Relaxed surfaces of CsRbSiTe3 (P-1)

Miller indices refer to the conventional cell with roughly a = 7.7 Å, b = 7.9 Å, c = 9.7 Å, alpha = 71.3°, beta = 70.4°, gamma = 66.7°. A slab's termination, or an adsorbate's site, needn't be the most stable one. Unless it was free, the lattice is the bulk crystal's, which may come from another functional.

A (110) slab (4 Cs, 4 Rb, 4 Si and 12 Te atoms), relaxed in r2SCAN+rVV10:
24
Lattice="8.5754 0 0 -0.0268 9.7486 0 0 0 27.1749" pbc="T T F"
Te 2.072 2.238 8.738
Rb 8.107 9.434 8.657
Te 3.046 7.953 8.878
Cs 5.008 4.574 9.218
Si 3.262 0.53 10.026
Te 8.058 6.5 10.631
Te 5.549 1.141 10.766
Si 1.839 7.122 11.015
Cs 0.127 3.127 12.076
Te 1.893 9.486 12.097
Te 3.152 5.519 12.353
Rb 5.596 8.023 13.055
Rb 4.024 2.195 14.12
Te 6.468 4.699 14.822
Te 7.727 0.732 15.077
Cs 0.917 7.09 15.099
Si 7.781 3.095 16.16
Te 4.07 9.077 16.409
Te 1.561 3.717 16.544
Si 6.357 9.688 17.149
Cs 4.612 5.644 17.957
Te 6.574 2.265 18.297
Te 7.548 7.979 18.437
Rb 1.513 0.783 18.518

A (101) slab (4 Cs, 4 Rb, 4 Si and 12 Te atoms), relaxed in r2SCAN+rVV10:
24
Lattice="7.944 0 0 0.0855 10.1804 0 0 0 26.5779" pbc="T T F"
Te 3.73 8.685 8.225
Rb 6.254 0.97 8.369
Te 2.167 2.356 8.607
Cs 1.021 6.106 8.753
Te 5.734 4.247 9.637
Si 2.492 0.052 9.727
Si 3.619 3.353 10.524
Te 0.522 9.332 10.778
Te 4.003 1.037 11.61
Cs 5.22 7.413 11.576
Te 2.372 4.843 12.051
Rb 7.698 2.382 12.367
Rb 1.574 7.994 14.211
Te 6.9 5.534 14.527
Cs 4.052 2.964 15.002
Te 5.27 9.339 14.968
Te 0.807 1.045 15.8
Si 5.653 7.024 16.054
Si 6.694 0.144 16.851
Te 3.539 6.129 16.941
Cs 0.307 4.271 17.825
Te 7.105 8.02 17.971
Rb 3.018 9.406 18.209
Te 5.543 1.692 18.353

A (001) slab (4 Cs, 4 Rb, 4 Si and 12 Te atoms), relaxed in r2SCAN+rVV10:
24
Lattice="7.6571 0 0 3.1474 7.2939 0 0 0 32.6877" pbc="T T F"
Te 5.444 1.64 8.146
Cs 1.6 1.817 8.533
Te 9.471 5.275 9.891
Si 5.688 0.332 10.201
Rb 5.545 4.54 10.328
Te 3.622 0.596 11.732
Te 7.291 1.438 11.957
Rb 8.618 4.699 13.422
Si 5.226 1.704 13.478
Te 4.689 4.083 13.803
Cs 1.595 0.394 15.145
Te 5.413 0.329 15.513
Te 8.777 3.647 17.175
Cs 4.938 3.582 17.543
Te 4.991 7.187 18.885
Si 1.307 2.272 19.21
Rb 8.719 6.57 19.265
Te 6.899 2.538 20.731
Te 2.91 3.38 20.956
Rb 4.135 6.73 22.359
Si 8.502 3.644 22.486
Te 7.866 5.994 22.797
Cs 4.932 2.159 24.155
Te 1.089 2.336 24.542

A (100) slab (4 Cs, 4 Rb, 4 Si and 12 Te atoms), relaxed in r2SCAN+rVV10:
24
Lattice="7.944 0 0 3.1193 9.2361 0 0 0 28.854" pbc="T T F"
Cs 2.647 1.015 8.361
Te 5.792 6.554 8.689
Te 2.036 4.83 9.535
Si 3.745 6.76 10.01
Te 10.523 8.945 10.024
Rb 6.586 3.461 10.4
Te 3.786 1.788 11.859
Si 2.585 3.952 11.894
Rb 7.849 7.306 11.867
Te 4.195 5.907 12.425
Te 8.585 4.062 13.415
Cs 0.808 0.263 13.711
Cs 5.26 3.103 15.143
Te 8.546 8.541 15.439
Te 4.992 6.696 16.429
Te 2.282 1.579 16.995
Rb 9.282 5.297 16.987
Si 6.602 8.65 16.96
Rb 10.545 9.142 18.454
Te 6.608 3.658 18.83
Si 5.442 5.842 18.844
Te 7.15 7.773 19.319
Te 3.395 6.049 20.165
Cs 3.421 2.351 20.493

A (011) slab (4 Cs, 4 Rb, 4 Si and 12 Te atoms), relaxed in r2SCAN+rVV10:
24
Lattice="7.6571 0 0 -0.1187 10.4197 0 0 0 28.1333" pbc="T T F"
Te 7.379 7.22 8.286
Cs 1.89 4.063 9.016
Te 5.683 3.481 9.084
Si 5.857 5.839 9.515
Rb 5.651 10.178 9.857
Te 2.003 0.519 10.496
Te 4.549 6.892 11.268
Rb 0.89 7.642 11.783
Si 1.268 1.428 12.653
Te 1.014 3.88 12.803
Cs 4.828 3.44 12.93
Te 6.82 0.195 13.507
Te 2.741 0.528 14.626
Cs 4.615 7.703 15.203
Te 0.771 7.263 15.33
Si 0.517 9.715 15.48
Rb 0.895 3.501 16.351
Te 4.894 4.251 16.866
Te 7.558 0.204 17.637
Rb 3.791 0.965 18.277
Si 3.586 5.304 18.618
Te 3.76 7.662 19.049
Cs 7.552 7.08 19.118
Te 2.063 3.923 19.847

A (111) slab (6 Cs, 6 Rb, 6 Si and 18 Te atoms), relaxed in r2SCAN+rVV10:
36
Lattice="8.5754 0 0 3.9999 9.3621 0 0 0 33.8986" pbc="T T F"
Cs 8.416 3.425 8.282
Te 11.811 8.942 8.99
Te 8.043 6.975 9.092
Rb 3.924 1.075 9.804
Te 3.008 4.86 9.817
Si 10.349 6.996 9.927
Si 7.805 0.579 11.366
Te 6.587 2.734 11.476
Rb 5.534 6.347 11.944
Te 10.384 8.027 12.336
Te 1.458 0.591 12.434
Cs 9.644 4.283 13.195
Cs 4.608 1.361 14.529
Te 7.682 6.984 15.227
Te 4.066 4.977 15.422
Rb 3.922 8.597 15.619
Te 7.646 2.949 16.247
Si 6.367 5.051 16.3
Si 7.721 8.068 17.599
Te 2.442 0.808 17.651
Rb 10.166 4.522 18.279
Te 10.022 8.143 18.477
Te 6.406 6.136 18.672
Cs 5.48 2.397 19.37
Cs 4.444 8.837 20.704
Te 8.63 3.167 21.465
Te 3.704 5.093 21.563
Rb 8.554 6.772 21.954
Te 3.501 1.024 22.423
Si 2.283 3.178 22.532
Si 3.739 6.124 23.971
Rb 6.165 2.683 24.094
Te 11.08 8.26 24.082
Te 6.045 6.145 24.806
Te 2.277 4.178 24.909
Cs 1.672 0.332 25.616

A (010) slab (4 Cs, 4 Rb, 4 Si and 12 Te atoms), relaxed in r2SCAN+rVV10:
24
Lattice="7.6571 0 0 -3.2662 9.1852 0 0 0 29.9927" pbc="T T F"
Rb 2.134 5.411 8.635
Te -1.706 5.373 8.708
Cs -1.93 9.059 9.905
Te 1.883 8.797 9.957
Si 5.513 4.696 11.032
Te 3.422 3.189 11.266
Si 5.081 1.257 11.779
Te -0.519 2.808 11.811
Te -2.285 6.491 12.727
Cs 1.507 6.143 12.814
Te 4.662 0.461 14.072
Rb 0.877 0.595 14.742
Rb 5.3 3.854 15.251
Te 1.514 3.988 15.92
Cs 1.403 7.492 17.179
Te -2.462 7.144 17.266
Te 6.695 1.641 18.182
Si 1.095 3.192 18.214
Te 2.754 1.26 18.727
Si -2.603 8.938 18.96
Te 1.027 4.837 20.035
Cs 4.84 4.575 20.088
Te 4.616 8.262 21.284
Rb 0.776 8.224 21.358

A (1-11) slab (6 Cs, 6 Rb, 6 Si and 18 Te atoms), relaxed in r2SCAN+rVV10 with the first 16 atoms held:
36
Lattice="10.1807 0 0 3.2357 12.6281 0 0 0 30.9306" pbc="T T F"
Te 8.773 1.596 13.473
Te 2.413 8.727 13.492
Te 7.568 12.042 13.543
Te 8.152 6.545 13.562
Te 2.343 2.862 14.793
Rb 5.753 8.846 14.949
Cs 6.18 3.75 15.343
Si 10.237 1.858 15.438
Si 3.386 0.578 15.493
Cs 10.679 11.313 15.588
Rb 11.106 6.218 15.981
Te 4.335 12.201 16.137
Te 9.291 3.022 17.388
Te 4.265 6.337 17.438
Te 8.706 8.519 17.369
Te 4.85 0.84 17.457
Rb 4.783 6.091 8.256
Te 7.98 5.62 9.516
Te 12.073 7.528 9.568
Te 5.675 8.711 10.853
Cs 9.427 9.394 11.398
Si 6.798 6.423 11.499
Si 3.406 7.645 11.497
Cs 10.766 4.502 11.704
Te 4.493 5.337 11.997
Rb 4.184 11.777 12.379
Rb 2.495 3.286 18.552
Te 12.366 9.727 18.933
Cs 6.093 10.562 19.227
Si 3.272 7.419 19.434
Si 10.061 8.641 19.432
Cs 7.431 5.67 19.532
Te 11.184 6.353 20.077
Te 4.786 7.536 21.363
Te 8.879 9.444 21.414
Rb 12.075 8.972 22.675

A (-111) slab (6 Cs, 6 Rb, 6 Si and 18 Te atoms), relaxed in r2SCAN+rVV10 with the first 14 atoms held:
36
Lattice="10.4204 0 0 3.5909 12.5317 0 0 0 29.662" pbc="T T F"
Te 6.947 7.426 12.602
Te 10.829 4.384 13.225
Te 10.588 10.381 13.486
Cs 3.47 8.354 13.801
Te 3.603 0.212 14.092
Si 6.059 0.151 14.274
Rb 7.543 4.344 14.803
Rb 10.321 0.84 14.859
Si 11.805 5.033 15.388
Te 3.841 4.971 15.57
Cs 7.565 9.361 15.861
Te 10.867 7.334 16.176
Te 7.035 0.799 16.437
Te 4.087 10.289 17.06
Cs 3.689 10.045 8.209
Te 7.105 8.146 8.562
Te 10.718 10.898 9.408
Te 3.508 6.797 10.239
Si 5.825 7.419 10.45
Rb 10.186 7.433 10.886
Rb 7.547 10.865 11.106
Si 11.725 11.641 11.519
Te 3.772 11.607 11.687
Cs 3.849 3.431 12.054
Te 7.215 1.412 12.335
Te 10.649 3.772 17.327
Cs 3.595 1.753 17.608
Te 7.263 6.108 17.975
Si 9.73 6.074 18.143
Rb 3.487 6.85 18.556
Rb 11.269 10.282 18.776
Si 5.209 10.296 19.212
Te 7.526 10.918 19.423
Te 10.737 6.817 20.254
Te 3.93 9.569 21.1
Cs 7.346 7.67 21.453

A (212) slab (8 Cs, 8 Rb, 8 Si and 24 Te atoms), relaxed in r2SCAN+rVV10 with the first 20 atoms held:
48
Lattice="10.1807 0 0 -3.4359 14.2427 0 0 0 31.0378" pbc="T T F"
Cs 0.838 5.613 12.486
Si 3.699 0.15 13.251
Te 2.753 2.416 13.411
Rb 1.199 10.178 13.438
Rb 6.093 3.679 14.146
Te 4.539 11.441 14.173
Si 3.593 13.706 14.333
Cs 6.453 8.243 15.098
Te 8.493 1.225 15.24
Te 2.616 7.285 15.512
Te 1.306 13.661 15.525
Te -1.134 5.478 15.797
Cs -2.531 12.702 15.94
Si 0.33 7.239 16.705
Rb 1.265 3.024 16.892
Te -0.616 9.505 16.865
Te 4.606 4.287 17.627
Rb 2.724 10.768 17.6
Si 3.659 6.553 17.787
Cs 6.52 1.09 18.552
Cs -0.541 7.42 8.284
Te 5.834 7.323 8.638
Te 2.28 5.15 8.858
Si 3.535 7.04 9.793
Te 2.301 9.143 10.016
Rb 4.672 3.049 10.259
Te 7.956 4.369 10.699
Rb 5.56 10.424 10.828
Si 6.899 6.596 10.881
Cs 9.807 1.171 11.688
Te -1.819 8.38 11.765
Te 6.003 0.091 12.043
Te 4.651 6.493 12.118
Te -1.204 12.678 12.288
Te 5.127 8.268 18.749
Te 2.708 0.21 18.92
Te 1.355 6.612 18.995
Cs 7.732 5.532 19.35
Te 5.741 12.566 19.273
Si 0.459 0.107 20.157
Rb -1.638 10.522 20.21
Te 9.583 2.334 20.339
Rb 2.686 3.654 20.779
Te 1.622 11.803 21.022
Si 0.387 13.906 21.245
Te 5.078 1.553 22.179
Te -1.911 13.622 22.4
Cs 4.464 13.525 22.754

A (012) slab (6 Cs, 6 Rb, 6 Si and 18 Te atoms), relaxed in r2SCAN+rVV10:
36
Lattice="7.6571 0 0 3.0287 15.4653 0 0 0 28.4305" pbc="T T F"
Te 2.909 14.06 8.274
Rb 5.731 1.831 8.575
Te 1.933 2.918 8.732
Te 8.488 6.848 9.535
Cs 4.636 6.552 9.856
Si 9.068 13.236 9.957
Cs 5.167 11.573 10.227
Si 1.163 4.565 10.367
Te 8.957 10.893 10.48
Te 7.693 14.879 11.117
Rb 1.044 0.431 11.266
Te 6.748 3.787 11.728
Te 2.711 4.461 12.508
Rb 8.672 7.942 12.949
Te 5.045 8.807 12.937
Te 4.213 12.831 13.745
Si 8.296 3.728 13.842
Cs 8.034 12.479 14.041
Cs 4.675 1.769 14.39
Si 4.412 10.52 14.589
Te 0.839 1.417 14.685
Te 7.663 5.44 15.494
Rb 4.036 6.306 15.482
Te 2.34 9.786 15.922
Te 5.961 10.46 16.702
Rb 4.007 13.817 17.164
Te 8.044 14.833 17.314
Te 3.752 3.355 17.951
Si 3.888 9.682 18.064
Cs 7.542 2.675 18.203
Si 3.641 1.011 18.474
Cs 8.072 7.695 18.575
Te 4.22 7.4 18.896
Te 3.119 11.329 19.699
Rb 6.977 12.417 19.856
Te 2.142 0.187 20.156

A (2-12) slab (10 Cs, 10 Rb, 10 Si and 30 Te atoms), relaxed in r2SCAN+rVV10 with the first 36 atoms held:
60
Lattice="10.1807 0 0 3.1689 19.9354 0 0 0 32.1284" pbc="T T F"
Te 2.343 4.198 12.616
Te 12.527 17.246 12.662
Cs 6.18 5.177 12.982
Rb 11.106 7.722 13.125
Te 8.086 15.12 13.156
Si 10.237 3.339 13.445
Si 3.386 2.094 13.749
Te 8.706 10.249 14.037
Rb 5.686 17.647 14.068
Cs 7.443 0.257 14.211
Te 4.265 8.123 14.531
Te 1.1 1.235 14.577
Te 9.291 4.862 15.13
Te 2.276 11.749 15.084
Cs 6.113 12.727 15.449
Te 4.85 2.735 15.624
Rb 11.039 15.272 15.593
Si 10.171 10.89 15.912
Si 3.319 9.645 16.216
Rb 2.451 5.263 16.535
Te 8.64 17.8 16.505
Cs 7.376 7.808 16.679
Te 11.214 8.786 17.045
Te 4.199 15.673 16.999
Te 9.224 12.412 17.597
Te 12.39 19.3 17.551
Cs 2.877 0.343 17.917
Rb 7.803 2.888 18.061
Te 4.783 10.286 18.092
Si 10.104 18.441 18.38
Si 3.252 17.196 18.684
Te 5.404 5.415 18.972
Rb 2.384 12.814 19.003
Cs 7.31 15.359 19.147
Te 0.963 3.289 19.466
Te 11.147 16.337 19.512
Rb 4.755 13.733 7.984
Te 12.017 15.318 9.035
Te 7.926 13.456 9.36
Te 5.61 16.745 10.095
Cs 9.363 17.484 10.47
Rb 0.933 0.181 10.933
Si 3.343 15.805 10.91
Si 6.733 14.614 11.152
Te 8.75 2.795 11.576
Cs 10.706 12.791 11.736
Te 4.432 13.633 11.837
Te 4.319 0.546 12.085
Te 6.001 0.054 20.043
Te 9.058 6.902 20.292
Cs 2.784 7.744 20.393
Te 4.739 17.74 20.552
Si 6.756 5.921 20.977
Rb 9.388 0.419 21.195
Si 10.147 4.73 21.218
Cs 4.126 3.051 21.658
Te 7.879 3.791 22.033
Te 5.564 7.08 22.768
Te 1.472 5.217 23.094
Rb 8.735 6.802 24.144
